Relaxed structures from a DFT study of these cases:
- SiH3(NSi2H6) adsorbed on bare Cu(111)
- the reaction SiH3(NSi2H6) → SiH2(NSi2H6)* + H* on bare Cu(111)
- the reaction SiH3(NSi2H6) → SiH3* + NSi2H6* on bare Cu(111)

They can include metastable forms and reference structures, such as a clean host or a free molecule. Learned potentials proposed many of the starting structures, and made any amorphous part.

A slab (Cu64H9NSi3), relaxed in r2SCAN+rVV10 with the first 32 atoms held:
77
Lattice="10.07 0 0 -5.035 8.7209 0 0 0 25" pbc="T T F"
Cu 0 1.454 6
Cu 2.518 1.454 6
Cu 5.035 1.454 6
Cu 7.552 1.454 6
Cu -1.259 3.634 6
Cu 1.259 3.634 6
Cu 3.776 3.634 6
Cu 6.294 3.634 6
Cu -2.518 5.814 6
Cu 0 5.814 6
Cu 2.518 5.814 6
Cu 5.035 5.814 6
Cu -3.776 7.994 6
Cu -1.259 7.994 6
Cu 1.259 7.994 6
Cu 3.776 7.994 6
Cu 1.259 0.727 8.056
Cu 3.776 0.727 8.056
Cu 6.294 0.727 8.056
Cu 8.811 0.727 8.056
Cu 0 2.907 8.056
Cu 2.518 2.907 8.056
Cu 5.035 2.907 8.056
Cu 7.552 2.907 8.056
Cu -1.259 5.087 8.056
Cu 1.259 5.087 8.056
Cu 3.776 5.087 8.056
Cu 6.294 5.087 8.056
Cu -2.518 7.267 8.056
Cu 0 7.267 8.056
Cu 2.518 7.267 8.056
Cu 5.035 7.267 8.056
Cu 2.507 0.002 10.088
Cu 5.03 0.003 10.088
Cu 7.546 0 10.084
Cu 10.059 0.013 10.109
Cu -1.26 2.184 10.122
Cu 1.242 2.178 10.108
Cu 3.768 2.187 10.088
Cu 6.284 2.195 10.108
Cu -0.011 4.37 10.122
Cu 2.512 4.367 10.085
Cu 5.036 4.363 10.11
Cu 7.541 4.359 10.122
Cu -1.257 6.541 10.108
Cu 1.245 6.537 10.109
Cu 3.769 6.545 10.083
Cu 6.282 6.546 10.084
Cu 5.011 1.448 12.117
Cu 7.527 1.433 12.107
Cu 2.524 1.451 12.117
Cu 1.28 3.636 12.107
Cu 3.762 3.636 12.119
Cu -2.542 5.845 12.107
Cu 2.524 5.817 12.123
Cu 5.019 5.832 12.123
Cu -3.782 7.996 12.12
Cu -1.27 8.016 12.118
Cu 1.249 8.004 12.118
Cu 3.759 7.987 12.122
Cu -0.003 1.446 12.198
Cu -1.268 3.639 12.15
Cu 6.27 3.639 12.199
Cu -0.002 5.83 12.198
H -0.112 1.314 14.041
H 6.212 3.802 14.029
H 0.17 5.802 14.03
N -1.267 3.639 14.746
H -2.206 6.084 14.747
H 7.151 1.605 14.755
H 1.32 3.232 14.757
Si 0.044 2.506 14.97
Si 7.164 3.073 14.964
Si -0.939 5.342 14.962
H 0.014 1.94 16.348
H 6.681 3.391 16.337
H -0.43 5.604 16.337

A slab (Cu64H9NSi3), relaxed in r2SCAN+rVV10 with the first 32 atoms held:
77
Lattice="10.07 0 0 -5.035 8.7209 0 0 0 25" pbc="T T F"
Cu 0 1.454 6
Cu 2.518 1.454 6
Cu 5.035 1.454 6
Cu 7.552 1.454 6
Cu -1.259 3.634 6
Cu 1.259 3.634 6
Cu 3.776 3.634 6
Cu 6.294 3.634 6
Cu -2.518 5.814 6
Cu 0 5.814 6
Cu 2.518 5.814 6
Cu 5.035 5.814 6
Cu -3.776 7.994 6
Cu -1.259 7.994 6
Cu 1.259 7.994 6
Cu 3.776 7.994 6
Cu 1.259 0.727 8.056
Cu 3.776 0.727 8.056
Cu 6.294 0.727 8.056
Cu 8.811 0.727 8.056
Cu 0 2.907 8.056
Cu 2.518 2.907 8.056
Cu 5.035 2.907 8.056
Cu 7.552 2.907 8.056
Cu -1.259 5.087 8.056
Cu 1.259 5.087 8.056
Cu 3.776 5.087 8.056
Cu 6.294 5.087 8.056
Cu -2.518 7.267 8.056
Cu 0 7.267 8.056
Cu 2.518 7.267 8.056
Cu 5.035 7.267 8.056
Cu 2.497 0.012 10.134
Cu 5.027 0.006 10.09
Cu 7.559 0.012 10.137
Cu 1.264 2.191 10.124
Cu 3.763 2.182 10.092
Cu 6.295 2.182 10.093
Cu 8.793 2.191 10.126
Cu -0.007 4.349 10.137
Cu 2.503 4.359 10.094
Cu 5.026 4.365 10.057
Cu 7.552 4.359 10.093
Cu -1.268 6.544 10.091
Cu 1.252 6.545 10.091
Cu 3.77 6.554 10.094
Cu 6.286 6.551 10.092
Cu 5.029 8.71 10.123
Cu -0.01 1.459 12.08
Cu 5.029 1.451 12.101
Cu 3.798 3.661 12.101
Cu 6.246 3.661 12.094
Cu -2.518 5.82 12.101
Cu -0.012 5.841 12.122
Cu 2.498 5.825 12.1
Cu 5.022 5.781 12.102
Cu -1.251 7.989 12.121
Cu 1.23 7.99 12.122
Cu 2.565 1.483 12.191
Cu 7.491 1.485 12.196
Cu -1.317 3.671 12.196
Cu 1.29 3.677 12.197
Cu -3.778 7.939 12.191
Cu 3.755 7.946 12.198
H 2.638 1.233 13.821
H 1.09 3.841 13.831
H -3.523 8.003 13.821
H 3.511 8.037 13.83
H 7.414 1.319 13.861
H -1.211 3.819 13.861
Si 1.536 2.341 14.197
Si 5.035 8.4 14.196
Si 8.557 2.326 14.28
N 0.012 1.446 14.367
H 2.115 2.678 15.525
H 5.033 7.728 15.523
H 8.037 2.627 15.642

A slab (Cu64H9NSi3), relaxed in r2SCAN+rVV10 with the first 32 atoms held:
77
Lattice="10.07 0 0 -5.035 8.7209 0 0 0 25" pbc="T T F"
Cu 0 1.454 6
Cu 2.518 1.454 6
Cu 5.035 1.454 6
Cu 7.552 1.454 6
Cu -1.259 3.634 6
Cu 1.259 3.634 6
Cu 3.776 3.634 6
Cu 6.294 3.634 6
Cu -2.518 5.814 6
Cu 0 5.814 6
Cu 2.518 5.814 6
Cu 5.035 5.814 6
Cu -3.776 7.994 6
Cu -1.259 7.994 6
Cu 1.259 7.994 6
Cu 3.776 7.994 6
Cu 1.259 0.727 8.056
Cu 3.776 0.727 8.056
Cu 6.294 0.727 8.056
Cu 8.811 0.727 8.056
Cu 0 2.907 8.056
Cu 2.518 2.907 8.056
Cu 5.035 2.907 8.056
Cu 7.552 2.907 8.056
Cu -1.259 5.087 8.056
Cu 1.259 5.087 8.056
Cu 3.776 5.087 8.056
Cu 6.294 5.087 8.056
Cu -2.518 7.267 8.056
Cu 0 7.267 8.056
Cu 2.518 7.267 8.056
Cu 5.035 7.267 8.056
Cu 2.509 0.005 10.074
Cu 5.024 0.007 10.082
Cu 7.553 0.003 10.108
Cu 1.25 2.182 10.082
Cu 3.766 2.194 10.107
Cu 6.284 2.185 10.092
Cu 8.803 2.186 10.092
Cu -0.011 4.375 10.108
Cu 2.515 4.366 10.124
Cu 5.02 4.36 10.108
Cu 7.544 4.367 10.092
Cu -1.259 6.544 10.107
Cu 1.247 6.54 10.124
Cu 6.287 6.547 10.083
Cu 3.763 6.551 10.124
Cu 5.019 8.719 10.107
Cu 2.5 1.444 12.11
Cu -0.012 1.464 12.119
Cu 5.029 1.458 12.12
Cu 7.539 1.473 12.127
Cu -1.28 3.632 12.125
Cu 1.234 3.613 12.107
Cu 6.296 3.637 12.126
Cu -2.533 5.818 12.12
Cu 5.054 5.822 12.108
Cu -3.769 8.003 12.112
Cu -1.28 8.015 12.111
Cu 1.231 8.027 12.107
Cu 3.776 3.628 12.191
Cu -0.027 5.819 12.193
Cu 2.506 5.82 12.163
Cu 3.769 8.015 12.193
H -0.083 5.69 14.046
H 3.915 3.634 14.057
H 3.686 8.118 14.053
H 1.525 3.381 14.719
N 2.505 5.811 14.745
H 5.1 6.179 14.72
H 0.885 7.872 14.755
Si 2.798 4.103 14.969
Si 0.878 6.405 14.978
Si 3.837 6.918 14.97
H 3.266 3.831 16.358
H 0.405 6.104 16.358
H 3.836 7.463 16.357

A slab (Cu64H9NSi3), relaxed in r2SCAN+rVV10 with the first 32 atoms held:
77
Lattice="10.07 0 0 -5.035 8.7209 0 0 0 25" pbc="T T F"
Cu 0 1.454 6
Cu 2.518 1.454 6
Cu 5.035 1.454 6
Cu 7.552 1.454 6
Cu -1.259 3.634 6
Cu 1.259 3.634 6
Cu 3.776 3.634 6
Cu 6.294 3.634 6
Cu -2.518 5.814 6
Cu 0 5.814 6
Cu 2.518 5.814 6
Cu 5.035 5.814 6
Cu -3.776 7.994 6
Cu -1.259 7.994 6
Cu 1.259 7.994 6
Cu 3.776 7.994 6
Cu 1.259 0.727 8.056
Cu 3.776 0.727 8.056
Cu 6.294 0.727 8.056
Cu 8.811 0.727 8.056
Cu 0 2.907 8.056
Cu 2.518 2.907 8.056
Cu 5.035 2.907 8.056
Cu 7.552 2.907 8.056
Cu -1.259 5.087 8.056
Cu 1.259 5.087 8.056
Cu 3.776 5.087 8.056
Cu 6.294 5.087 8.056
Cu -2.518 7.267 8.056
Cu 0 7.267 8.056
Cu 2.518 7.267 8.056
Cu 5.035 7.267 8.056
Cu 5.026 0.004 10.086
Cu -1.263 2.193 10.105
Cu 1.248 2.193 10.106
Cu 3.764 2.184 10.092
Cu 6.29 2.185 10.094
Cu -2.518 4.373 10.128
Cu 2.504 4.372 10.127
Cu 5.028 4.37 10.084
Cu -3.772 6.538 10.102
Cu -1.27 6.538 10.116
Cu 1.256 6.537 10.115
Cu 3.757 6.538 10.102
Cu -2.532 8.718 10.084
Cu 2.517 8.719 10.084
Cu 5.028 8.719 10.08
Cu -0.006 4.359 10.153
Cu -0.01 1.432 12.116
Cu 2.524 1.433 12.115
Cu 7.525 1.434 12.114
Cu 5.025 1.462 12.133
Cu 3.805 3.618 12.117
Cu 6.248 3.62 12.12
Cu 5.024 5.814 12.106
Cu -0.01 5.856 12.143
Cu -3.792 8.006 12.118
Cu -1.266 8.04 12.108
Cu 1.245 8.041 12.103
Cu 3.771 8.007 12.117
Cu -1.317 3.59 12.185
Cu 1.3 3.591 12.189
Cu -2.556 5.831 12.211
Cu 2.533 5.83 12.21
H -1.136 3.335 13.788
H 1.147 3.341 13.8
H -2.529 6.178 13.797
H 2.505 6.172 13.799
Si -1.572 4.871 14.145
Si 1.541 4.881 14.159
N -0.018 5.642 14.491
H -1.211 7.958 14.943
H 1.224 7.901 15.049
H -2.291 4.527 15.4
H 2.257 4.552 15.42
Si -0.027 7.169 15.366
H -0.098 6.915 16.827

A slab (Cu64H9NSi3), relaxed in r2SCAN+rVV10 with the first 32 atoms held:
77
Lattice="10.07 0 0 -5.035 8.7209 0 0 0 25" pbc="T T F"
Cu 0 1.454 6
Cu 2.518 1.454 6
Cu 5.035 1.454 6
Cu 7.552 1.454 6
Cu -1.259 3.634 6
Cu 1.259 3.634 6
Cu 3.776 3.634 6
Cu 6.294 3.634 6
Cu -2.518 5.814 6
Cu 0 5.814 6
Cu 2.518 5.814 6
Cu 5.035 5.814 6
Cu -3.776 7.994 6
Cu -1.259 7.994 6
Cu 1.259 7.994 6
Cu 3.776 7.994 6
Cu 1.259 0.727 8.056
Cu 3.776 0.727 8.056
Cu 6.294 0.727 8.056
Cu 8.811 0.727 8.056
Cu 0 2.907 8.056
Cu 2.518 2.907 8.056
Cu 5.035 2.907 8.056
Cu 7.552 2.907 8.056
Cu -1.259 5.087 8.056
Cu 1.259 5.087 8.056
Cu 3.776 5.087 8.056
Cu 6.294 5.087 8.056
Cu -2.518 7.267 8.056
Cu 0 7.267 8.056
Cu 2.518 7.267 8.056
Cu 5.035 7.267 8.056
Cu -0.005 0.011 10.101
Cu 2.508 0.016 10.115
Cu 5.026 0.005 10.103
Cu 7.545 0.017 10.108
Cu 1.257 2.19 10.138
Cu 3.758 2.18 10.106
Cu 6.3 2.179 10.109
Cu 8.799 2.193 10.144
Cu -2.519 4.361 10.099
Cu -0.009 4.354 10.128
Cu 2.505 4.361 10.094
Cu 5.027 4.363 10.072
Cu -1.268 6.541 10.092
Cu 1.25 6.54 10.092
Cu 3.77 6.54 10.075
Cu 6.285 6.541 10.081
Cu -0.008 1.418 12.137
Cu 5.03 1.448 12.114
Cu 3.799 3.651 12.114
Cu 6.246 3.652 12.111
Cu -2.541 5.842 12.113
Cu -0.012 5.843 12.123
Cu 2.521 5.845 12.108
Cu 5.022 5.81 12.119
Cu -3.792 7.957 12.121
Cu -1.261 7.988 12.132
Cu 1.239 7.989 12.129
Cu 3.768 7.958 12.096
Cu 2.544 1.441 12.212
Cu 7.517 1.44 12.216
Cu -1.323 3.678 12.194
Cu 1.294 3.684 12.175
H 2.514 1.099 13.806
H 7.561 1.091 13.801
H -1.196 3.918 13.814
H 1.097 3.952 13.767
Si 1.567 2.42 14.132
Si 8.523 2.375 14.173
N 0.022 1.636 14.497
H -3.986 7.918 14.709
H 3.744 8.232 15.311
Si 0.066 0.106 15.36
H 7.809 2.682 15.441
H 2.285 2.786 15.382
H 0.47 0.333 16.772

A slab (Cu64H9NSi3), relaxed in r2SCAN+rVV10 with the first 32 atoms held:
77
Lattice="10.07 0 0 -5.035 8.7209 0 0 0 25" pbc="T T F"
Cu 0 1.454 6
Cu 2.518 1.454 6
Cu 5.035 1.454 6
Cu 7.552 1.454 6
Cu -1.259 3.634 6
Cu 1.259 3.634 6
Cu 3.776 3.634 6
Cu 6.294 3.634 6
Cu -2.518 5.814 6
Cu 0 5.814 6
Cu 2.518 5.814 6
Cu 5.035 5.814 6
Cu -3.776 7.994 6
Cu -1.259 7.994 6
Cu 1.259 7.994 6
Cu 3.776 7.994 6
Cu 1.259 0.727 8.056
Cu 3.776 0.727 8.056
Cu 6.294 0.727 8.056
Cu 8.811 0.727 8.056
Cu 0 2.907 8.056
Cu 2.518 2.907 8.056
Cu 5.035 2.907 8.056
Cu 7.552 2.907 8.056
Cu -1.259 5.087 8.056
Cu 1.259 5.087 8.056
Cu 3.776 5.087 8.056
Cu 6.294 5.087 8.056
Cu -2.518 7.267 8.056
Cu 0 7.267 8.056
Cu 2.518 7.267 8.056
Cu 5.035 7.267 8.056
Cu -0.004 0.007 10.077
Cu 2.516 0 10.098
Cu 5.02 0.005 10.141
Cu 7.54 0.001 10.1
Cu -1.261 2.185 10.078
Cu 1.252 2.184 10.072
Cu 3.779 2.175 10.108
Cu 6.278 2.176 10.113
Cu -2.521 4.366 10.092
Cu -0.007 4.372 10.096
Cu 2.508 4.378 10.108
Cu 5.027 4.363 10.103
Cu -3.78 6.547 10.093
Cu -1.256 6.55 10.128
Cu 1.248 6.539 10.141
Cu 3.758 6.539 10.11
Cu -0.002 1.461 12.121
Cu 2.478 1.483 12.112
Cu 7.584 1.476 12.109
Cu -1.281 3.617 12.109
Cu 1.255 3.602 12.112
Cu 3.774 3.645 12.115
Cu 6.29 3.652 12.13
Cu -2.548 5.807 12.122
Cu 5.039 5.817 12.131
Cu -3.815 7.998 12.113
Cu 1.287 8.023 12.138
Cu 3.801 8.022 12.104
Cu 5.023 1.495 12.213
Cu -0.02 5.758 12.185
Cu 2.537 5.803 12.213
Cu -1.329 8.021 12.184
H 5.334 1.638 13.803
H -0.309 5.769 13.799
H 2.825 6.005 13.795
H -1.468 7.752 13.79
Si 4.691 0.158 14.153
Si 1.221 6.191 14.157
N 1.098 7.919 14.501
H 7.563 1.379 14.933
H 3.66 7.947 15.123
H 4.038 0.609 15.41
H 1.299 5.407 15.418
Si 2.405 8.692 15.389
H 2.11 8.669 16.846

A slab (Cu64H9NSi3), relaxed in r2SCAN+rVV10 with the first 32 atoms held:
77
Lattice="10.07 0 0 -5.035 8.7209 0 0 0 25" pbc="T T F"
Cu 0 1.454 6
Cu 2.518 1.454 6
Cu 5.035 1.454 6
Cu 7.552 1.454 6
Cu -1.259 3.634 6
Cu 1.259 3.634 6
Cu 3.776 3.634 6
Cu 6.294 3.634 6
Cu -2.518 5.814 6
Cu 0 5.814 6
Cu 2.518 5.814 6
Cu 5.035 5.814 6
Cu -3.776 7.994 6
Cu -1.259 7.994 6
Cu 1.259 7.994 6
Cu 3.776 7.994 6
Cu 1.259 0.727 8.056
Cu 3.776 0.727 8.056
Cu 6.294 0.727 8.056
Cu 8.811 0.727 8.056
Cu 0 2.907 8.056
Cu 2.518 2.907 8.056
Cu 5.035 2.907 8.056
Cu 7.552 2.907 8.056
Cu -1.259 5.087 8.056
Cu 1.259 5.087 8.056
Cu 3.776 5.087 8.056
Cu 6.294 5.087 8.056
Cu -2.518 7.267 8.056
Cu 0 7.267 8.056
Cu 2.518 7.267 8.056
Cu 5.035 7.267 8.056
Cu 5.029 0 10.076
Cu 7.548 0.011 10.1
Cu 1.252 2.203 10.114
Cu 3.766 2.191 10.102
Cu 6.292 2.188 10.132
Cu 8.795 2.192 10.133
Cu -0.011 4.368 10.081
Cu 2.529 4.359 10.1
Cu 7.535 4.362 10.082
Cu -1.242 6.532 10.098
Cu 1.251 6.54 10.077
Cu 3.763 6.532 10.126
Cu 6.289 6.532 10.119
Cu -2.525 8.717 10.085
Cu 5.032 8.719 10.092
Cu 5.033 4.37 10.15
Cu 2.493 1.442 12.122
Cu 5.013 1.405 12.1
Cu -0.004 1.462 12.126
Cu -1.26 3.662 12.148
Cu -2.471 5.824 12.134
Cu -3.78 8.014 12.122
Cu -1.268 7.997 12.106
Cu 1.246 7.999 12.098
Cu 3.764 8.023 12.114
Cu 7.553 1.429 12.208
Cu 1.233 3.637 12.151
Cu 3.757 3.607 12.183
Cu 6.32 3.62 12.162
Cu 0.006 5.828 12.2
Cu 2.482 5.833 12.171
Cu 5.006 5.865 12.21
H 1.254 5.09 13.118
H 3.717 3.245 13.773
H 5.236 6.059 13.81
Si 4.677 4.54 14.146
H 7.499 1.432 14.174
Si -2.317 4.646 14.178
N 6.215 3.744 14.444
H 5.131 1.358 14.758
H -1.311 3.716 14.789
Si 6.4 2.099 14.982
H -2.334 5.831 15.084
H 3.948 4.918 15.384
H 6.796 2.031 16.413

A slab (Cu64H9NSi3), relaxed in r2SCAN+rVV10 with the first 32 atoms held:
77
Lattice="10.07 0 0 -5.035 8.7209 0 0 0 25" pbc="T T F"
Cu 0 1.454 6
Cu 2.518 1.454 6
Cu 5.035 1.454 6
Cu 7.552 1.454 6
Cu -1.259 3.634 6
Cu 1.259 3.634 6
Cu 3.776 3.634 6
Cu 6.294 3.634 6
Cu -2.518 5.814 6
Cu 0 5.814 6
Cu 2.518 5.814 6
Cu 5.035 5.814 6
Cu -3.776 7.994 6
Cu -1.259 7.994 6
Cu 1.259 7.994 6
Cu 3.776 7.994 6
Cu 1.259 0.727 8.056
Cu 3.776 0.727 8.056
Cu 6.294 0.727 8.056
Cu 8.811 0.727 8.056
Cu 0 2.907 8.056
Cu 2.518 2.907 8.056
Cu 5.035 2.907 8.056
Cu 7.552 2.907 8.056
Cu -1.259 5.087 8.056
Cu 1.259 5.087 8.056
Cu 3.776 5.087 8.056
Cu 6.294 5.087 8.056
Cu -2.518 7.267 8.056
Cu 0 7.267 8.056
Cu 2.518 7.267 8.056
Cu 5.035 7.267 8.056
Cu 2.499 0.007 10.082
Cu 5.03 0.001 10.095
Cu 7.532 0.002 10.141
Cu 10.042 0.01 10.125
Cu 1.25 2.182 10.087
Cu 3.779 2.19 10.079
Cu -0.02 4.351 10.095
Cu 2.521 4.367 10.072
Cu 5.044 4.36 10.097
Cu 7.544 4.358 10.076
Cu -1.282 6.534 10.104
Cu 1.25 6.548 10.096
Cu 6.288 6.533 10.098
Cu 3.769 6.573 10.124
Cu 6.317 2.18 10.151
Cu 8.799 2.18 10.152
Cu 0.081 1.506 12.147
Cu 2.55 1.461 12.102
Cu 5.009 1.469 12.113
Cu 3.771 3.64 12.116
Cu 1.275 3.668 12.094
Cu -0.026 5.796 12.102
Cu 2.51 5.791 12.105
Cu 5.012 5.817 12.126
Cu -3.779 7.986 12.103
Cu -1.317 7.994 12.103
Cu 1.154 7.951 12.15
Cu -1.279 3.67 12.173
Cu 6.282 3.655 12.186
Cu -2.549 5.806 12.178
Cu 3.753 7.971 12.226
Cu 7.537 1.45 12.251
H 0.876 7.658 13.846
N 8.187 0.34 13.866
H 0.37 1.758 13.853
Si 7.519 4.403 14.195
H -1.304 3.685 14.631
Si 9.628 0.759 14.706
H 6.399 3.63 14.82
Si 1.793 8.501 14.757
H -2.51 5.711 14.915
H -4.58 8.33 14.992
H 5.975 0.863 15.308
H 2.173 7.558 15.846
H -0.707 1.496 15.973
